Relaxed structures: P63/mmc NbSe2(0001) on P21/m V2O5(001)

2 cells of NbSe2(0001) on 1 of V2O5(001), with [11-20] along [010]; the film is strained by +4.1% and +2.4% in the plane and −2.2% along its normal. The learned potential PET-MAD placed the film on the substrate, for up to three pairs of terminations. DFT then relaxed up to 6 Å on each side of the interface, with the rest of the substrate held and the rest of the film rigid, and the same atoms of each slab alone.

The interface (4 Nb, 30 O, 8 Se and 12 V atoms), relaxed in r2SCAN+rVV10:
54
Lattice="3.549 0 0 0 6.2482 0 0 0 46.08" pbc="T T F"
O 2.665 1.88 6.797
O 2.66 5.883 8.178
V 2.663 1.484 8.301
O 0.885 1.509 8.913
O 2.659 3.382 9.043
V 2.659 4.907 9.599
O 0.885 5.21 10.06
O 2.659 0.82 10.541
V 0.884 1.134 10.987
O 0.885 2.663 11.516
O 2.659 4.529 11.688
V 0.884 4.567 12.292
O 0.887 0.152 12.418
O 2.662 1.953 13.789
O 0.887 4.147 13.799
O 2.662 5.948 15.17
V 2.662 1.554 15.314
O 0.887 1.559 15.914
O 2.662 3.425 16.068
V 2.662 4.974 16.599
O 0.887 5.287 17.07
O 2.662 0.85 17.514
V 0.887 1.163 17.985
O 0.887 2.712 18.516
O 2.662 4.577 18.67
V 0.887 4.583 19.27
O 0.887 0.189 19.414
O 2.662 1.99 20.785
O 0.887 4.184 20.795
O 2.663 6.006 22.162
V 2.662 1.611 22.297
O 0.888 1.621 22.9
O 2.663 3.492 23.049
V 2.663 5.03 23.577
O 0.888 5.344 24.056
O 2.663 0.925 24.513
V 0.888 1.235 24.968
O 0.888 2.768 25.514
O 2.663 4.649 25.65
V 0.889 4.668 26.236
O 0.888 0.266 26.407
O 0.889 4.242 27.746
Se 0.891 2.174 29.987
Se 2.665 5.347 29.988
Nb 0.891 0.101 31.634
Nb 2.665 3.279 31.591
Se 0.891 2.205 33.218
Se 2.665 5.316 33.262
Se 2.663 1.118 36.25
Se 0.888 4.242 36.25
Nb 0.889 0.072 37.852
Nb 2.664 3.196 37.852
Se 2.661 1.119 39.479
Se 0.886 4.243 39.479

The strained slab of P63/mmc NbSe2(0001) alone (4 Nb and 8 Se atoms), relaxed in r2SCAN+rVV10:
12
Lattice="3.549 0 0 0 6.2482 0 0 0 22.4" pbc="T T F"
Se 0.891 2.239 6.446
Se 2.666 5.363 6.446
Nb 0.891 0.167 8.084
Nb 2.665 3.292 8.084
Se 0.891 2.237 9.701
Se 2.665 5.361 9.701
Se 2.664 1.149 12.652
Se 0.889 4.274 12.652
Nb 0.891 0.104 14.254
Nb 2.665 3.228 14.254
Se 2.663 1.15 15.881
Se 0.888 4.274 15.881
